Relaxed structures: P-3m1 La2O3(0001) on Pmn21 Cu2MgSiS4(110)

9 cells of La2O3(0001) on 2 of Cu2MgSiS4(110), with [11-20] along [1-11]; the film is strained by +4.5% and −3.3% in the plane and −0.4% along its normal. The learned potential PET-MAD placed the film on the substrate, for up to three pairs of terminations. DFT then relaxed up to 6 Å on each side of the interface, with the rest of the substrate held and the rest of the film rigid, and the same atoms of each slab alone.

The interface (32 Cu, 54 La, 16 Mg, 81 O, 64 S and 16 Si atoms), relaxed in r2SCAN+rVV10:
263
Lattice="6.1539 9.8552 0 -6.1539 9.8552 0 0 0 50.4" pbc="T T F"
S -2.507 12.093 6.754
S 3.647 12.093 6.754
S 0.833 4.789 7.276
S 0.833 14.645 7.276
Mg -0.291 2.689 7.522
Mg -0.291 12.544 7.522
Cu -3.209 13.986 7.699
Cu 2.945 13.986 7.699
S -2.393 8.83 7.881
S 3.761 8.83 7.881
Si -3.058 10.763 8.335
Si 3.096 10.763 8.335
S -5.216 10.693 8.409
S 0.938 10.693 8.409
Cu -0.316 8.843 8.554
Cu -0.316 18.698 8.554
S -2.069 5.454 9.082
S -2.069 15.309 9.082
Si 0.078 5.375 9.169
Si 0.078 15.23 9.169
S 0.879 7.3 9.587
Cu -2.971 7.523 9.627
Cu 3.183 7.523 9.627
S 0.879 17.155 9.587
Cu -0.021 1.809 10.271
S -2.311 11.485 10.255
S 3.843 11.485 10.255
Cu -0.021 11.664 10.271
S 0.669 3.972 10.701
S 0.669 13.827 10.701
Mg -3.019 13.793 10.763
Mg 3.134 13.793 10.763
Mg 0.043 8.143 11.718
Mg 0.043 17.998 11.718
S -2.39 8.082 11.751
S 3.764 8.082 11.751
Cu -3.085 10.235 12.058
Cu 3.069 10.235 12.058
S -5.353 10.434 12.093
S 0.801 10.435 12.093
Cu -0.008 4.706 12.765
Cu -0.008 14.561 12.765
S -2.276 4.773 12.956
S -2.276 14.628 12.956
Si -3.03 6.746 13.291
Si 3.124 6.746 13.291
S 0.987 6.677 13.372
S 0.987 16.532 13.372
S -2.09 11.15 13.906
S 4.064 11.15 13.906
Si 0.047 1.226 13.987
Si 0.047 11.081 13.987
S 0.801 3.199 14.322
S 0.801 13.054 14.322
Cu -3.085 13.121 14.513
Cu 3.069 13.121 14.513
S -2.276 7.393 15.185
S 3.878 7.393 15.185
Cu -0.008 7.592 15.22
Cu -0.008 17.448 15.22
S -5.469 9.76 15.541
S 0.685 9.76 15.541
Mg -3.017 9.698 15.613
Mg 3.137 9.698 15.613
Mg 0.06 3.992 16.529
Mg 0.06 13.847 16.529
S -2.392 3.93 16.601
S -2.392 13.785 16.601
Cu -3.085 6.097 16.922
Cu 3.069 6.097 16.922
S 0.801 6.297 16.957
S 0.801 16.153 16.957
Cu -0.008 0.568 17.629
Cu -0.008 10.424 17.629
S -2.276 10.491 17.82
S 3.878 10.491 17.82
S 0.987 2.539 18.236
S 0.987 12.395 18.236
Si -3.03 12.464 18.155
Si 3.124 12.464 18.155
S -2.09 7.013 18.77
S 4.064 7.013 18.77
Si 0.047 6.944 18.851
Si 0.047 16.799 18.851
S -5.353 8.917 19.185
S 0.801 8.917 19.185
Cu -3.085 8.984 19.377
Cu 3.069 8.984 19.377
S -2.276 13.111 20.049
S 3.878 13.111 20.049
Cu -0.008 3.455 20.084
Cu -0.008 13.31 20.084
Mg -3.067 5.526 20.377
Mg 3.112 5.541 20.422
S 0.678 5.619 20.409
S 0.662 15.484 20.409
Mg -6.073 9.743 21.397
Mg 0.087 9.741 21.423
S -2.384 9.66 21.492
S 3.753 9.674 21.454
S 0.835 12.084 21.749
Cu -3.118 11.847 21.822
S 0.77 2.208 21.91
Cu 3.115 11.887 21.88
S -2.242 6.282 22.528
Cu 0.068 16.116 22.544
Cu 0.051 6.21 22.555
S 3.942 6.321 22.588
Si -2.985 8.237 22.985
Si 3.16 8.27 22.963
S 1.024 8.223 23.111
S -5.136 8.261 23.132
Si 0.049 12.833 23.596
Cu 2.809 4.773 23.711
S -2.111 12.783 23.672
Cu 2.892 14.517 23.67
S 4.08 12.657 23.819
Si 0.108 2.85 23.876
S 0.763 14.711 24.211
S 0.697 4.844 24.288
Cu -0.099 19.428 24.598
S 3.959 8.823 24.848
S -2.134 8.575 24.882
S 0.559 11.252 24.906
Cu 0.152 8.026 25.152
Mg -1.899 10.931 25.222
Mg 2.932 10.997 25.17
S 0.793 1.569 25.445
O 0.562 7.653 26.974
O -1.66 10.953 27.119
O 2.749 10.968 27.082
O -1.421 4.204 27.211
O 2.636 4.248 27.316
O -1.476 17.29 27.497
O -3.537 7.413 27.637
La 0.578 5.322 27.726
O 0.597 14.043 27.765
La 2.763 14.989 27.843
La 2.668 8.574 27.871
La 0.533 11.785 27.868
La -1.54 15.051 27.912
La -1.529 8.56 27.966
La 0.563 18.236 27.976
La 4.748 11.886 28.064
La -3.571 11.923 28.152
O -5.571 10.632 28.437
O -1.223 6.502 29.324
O 0.558 9.828 29.282
O 2.446 6.594 29.377
O 4.163 9.754 29.417
O -1.69 13.033 29.42
O 2.967 13.064 29.395
O 0.578 3.465 29.458
O -3.023 9.775 29.483
O 0.474 16.517 29.619
La 0.582 1.221 30.949
La -1.415 4.484 30.919
La 2.578 4.492 30.934
La 0.598 7.726 30.942
La -3.524 7.779 30.939
La 4.652 7.77 30.929
La 2.647 11.026 30.945
La 0.568 14.388 30.897
La -1.467 11.015 30.965
O 0.594 12.103 31.505
O 2.64 15.353 31.523
O 0.579 18.681 31.545
O -1.445 8.72 31.634
O 2.598 8.756 31.65
O 4.717 12.038 31.578
O -3.549 12.054 31.566
O -1.496 15.339 31.55
O 0.59 5.5 31.66
O 0.581 1.227 33.38
O -1.47 4.512 33.38
O 2.632 4.512 33.38
O -3.522 7.798 33.38
O 0.581 7.798 33.38
O 4.684 7.798 33.38
O -1.47 11.083 33.38
O 2.632 11.083 33.38
O 0.581 14.368 33.38
La 0.583 5.518 34.026
La -1.468 8.803 34.026
La 2.634 8.803 34.026
La -3.519 12.088 34.026
La 0.583 12.088 34.026
La 4.686 12.088 34.026
La -1.468 15.373 34.026
La 2.634 15.373 34.026
La 0.583 18.658 34.026
O 0.58 3.39 35.519
O -1.472 6.676 35.519
O 2.631 6.676 35.519
O -3.523 9.961 35.519
O 0.58 9.961 35.519
O 4.682 9.961 35.519
O -1.472 13.246 35.519
O 2.631 13.246 35.519
O 0.579 16.531 35.519
La 0.583 1.26 37.006
La -1.468 4.546 37.006
La 2.635 4.546 37.006
La -3.519 7.831 37.006
La 0.584 7.831 37.006
La 4.686 7.831 37.006
La -1.468 11.116 37.006
La 2.635 11.116 37.006
La 0.583 14.401 37.006
O 0.584 5.551 37.657
O -1.468 8.836 37.657
O 2.635 8.836 37.657
O -3.519 12.122 37.657
O 0.584 12.122 37.657
O 4.686 12.122 37.657
O -1.468 15.407 37.657
O 2.635 15.407 37.657
O 0.584 18.692 37.657
O 0.583 1.288 39.418
O -1.468 4.574 39.418
O 2.635 4.574 39.418
O -3.519 7.859 39.418
O 0.583 7.859 39.418
O 4.686 7.859 39.418
O -1.468 11.144 39.418
O 2.635 11.144 39.418
O 0.583 14.429 39.418
La 0.582 5.58 40.083
La -1.47 8.865 40.083
La 2.633 8.865 40.083
La -3.521 12.15 40.083
La 0.582 12.15 40.083
La 4.684 12.15 40.083
La -1.47 15.435 40.083
La 2.633 15.435 40.083
La 0.581 18.72 40.083
O 0.587 3.501 41.573
O -1.465 6.786 41.573
O 2.638 6.786 41.573
O -3.516 10.071 41.573
O 0.587 10.071 41.573
O 4.689 10.071 41.573
O -1.465 13.356 41.573
O 2.638 13.356 41.573
O 0.587 16.641 41.573
La 0.584 1.532 43.131
La -1.468 4.817 43.131
La 2.635 4.817 43.131
La -3.519 8.102 43.131
La 0.584 8.102 43.131
La 4.686 8.102 43.131
La -1.468 11.387 43.131
La 2.635 11.387 43.131
La 0.584 14.672 43.131
O -1.465 2.538 43.732
O -3.516 5.823 43.732
O 0.586 5.823 43.732
O -5.567 9.108 43.732
O -1.465 9.108 43.732
O 2.638 9.108 43.732
O -3.516 12.393 43.732
O 0.586 12.393 43.732
O -1.465 15.678 43.732

The strained slab of P-3m1 La2O3(0001) alone (54 La and 81 O atoms), relaxed in r2SCAN+rVV10:
135
Lattice="6.1539 9.8552 0 -6.1539 9.8552 0 0 0 30.24" pbc="T T F"
O 0.594 1.018 6.991
O 2.67 4.304 6.991
O -3.485 7.588 6.991
O 0.594 7.588 6.991
O 2.67 10.874 6.991
O 0.594 14.158 6.99
O -1.445 4.306 7.132
O 4.709 7.592 7.13
O -1.445 10.876 7.132
La 0.639 5.329 7.629
La -1.446 8.589 7.608
La 2.624 8.614 7.629
La -3.53 11.9 7.63
La 0.638 11.899 7.629
La 4.708 11.873 7.607
La -1.445 15.16 7.608
La 2.622 15.184 7.629
La 0.638 18.47 7.629
O 0.709 3.29 9.128
O 2.562 6.576 9.129
O -3.595 9.86 9.129
O 0.707 9.859 9.128
O 2.558 13.145 9.129
O 0.705 16.428 9.127
O -1.444 6.65 9.178
O 4.709 9.934 9.177
O -1.445 13.219 9.178
La 0.603 1.228 10.63
La -1.446 4.532 10.629
La 2.659 4.513 10.63
La -3.495 7.799 10.63
La 0.603 7.799 10.63
La 4.707 7.817 10.629
La -1.446 11.102 10.629
La 2.658 11.084 10.63
La 0.603 14.368 10.63
O 0.594 5.521 11.283
O -1.446 8.842 11.27
O 2.668 8.806 11.284
O -3.486 12.091 11.284
O 0.594 12.091 11.284
O 4.708 12.127 11.269
O -1.445 15.412 11.27
O 2.668 15.376 11.283
O 0.594 18.66 11.283
O 0.605 1.274 13.064
O -1.446 4.559 13.064
O 2.656 4.559 13.064
O -3.498 7.844 13.064
O 0.605 7.844 13.064
O 4.707 7.844 13.064
O -1.446 11.129 13.064
O 2.656 11.129 13.064
O 0.605 14.414 13.064
La 0.607 5.565 13.71
La -1.444 8.85 13.71
La 2.658 8.85 13.71
La -3.496 12.135 13.71
La 0.607 12.135 13.71
La 4.71 12.135 13.71
La -1.444 15.42 13.71
La 2.658 15.42 13.71
La 0.607 18.705 13.71
O 0.603 3.437 15.203
O -1.448 6.722 15.203
O 2.655 6.722 15.203
O -3.499 10.007 15.203
O 0.603 10.007 15.203
O 4.706 10.007 15.203
O -1.448 13.292 15.203
O 2.655 13.292 15.203
O 0.603 16.578 15.203
La 0.607 1.307 16.69
La -1.444 4.592 16.69
La 2.659 4.592 16.69
La -3.495 7.877 16.69
La 0.607 7.877 16.69
La 4.71 7.877 16.69
La -1.444 11.162 16.69
La 2.659 11.162 16.69
La 0.607 14.447 16.69
O -1.444 2.313 17.341
O -3.495 5.598 17.341
O 0.607 5.598 17.341
O -5.546 8.883 17.341
O -1.444 8.883 17.341
O 2.659 8.883 17.341
O -3.495 12.168 17.341
O 0.607 12.168 17.341
O -1.444 15.453 17.341
O 0.607 1.335 19.102
O -1.444 4.62 19.102
O 2.659 4.62 19.102
O -3.495 7.905 19.102
O 0.607 7.905 19.102
O 4.71 7.905 19.102
O -1.444 11.19 19.102
O 2.659 11.19 19.102
O 0.607 14.475 19.102
La -1.446 2.341 19.767
La -3.497 5.626 19.767
La 0.605 5.626 19.767
La -5.548 8.912 19.767
La -1.446 8.912 19.767
La 2.657 8.912 19.767
La -3.497 12.197 19.767
La 0.605 12.197 19.767
La -1.446 15.482 19.767
O 0.61 3.548 21.257
O -1.441 6.833 21.257
O 2.662 6.833 21.257
O -3.492 10.118 21.257
O 0.611 10.118 21.257
O 4.713 10.118 21.257
O -1.441 13.403 21.257
O 2.662 13.403 21.257
O 0.611 16.688 21.257
La 0.608 1.579 22.815
La -1.444 4.864 22.815
La 2.659 4.864 22.815
La -3.495 8.149 22.815
La 0.608 8.149 22.815
La 4.71 8.149 22.815
La -1.444 11.434 22.815
La 2.659 11.434 22.815
La 0.608 14.719 22.815
O -1.441 2.585 23.416
O -3.492 5.87 23.416
O 0.61 5.87 23.416
O -5.544 9.155 23.416
O -1.441 9.155 23.416
O 2.662 9.155 23.416
O -3.492 12.44 23.416
O 0.61 12.44 23.416
O -1.441 15.725 23.416
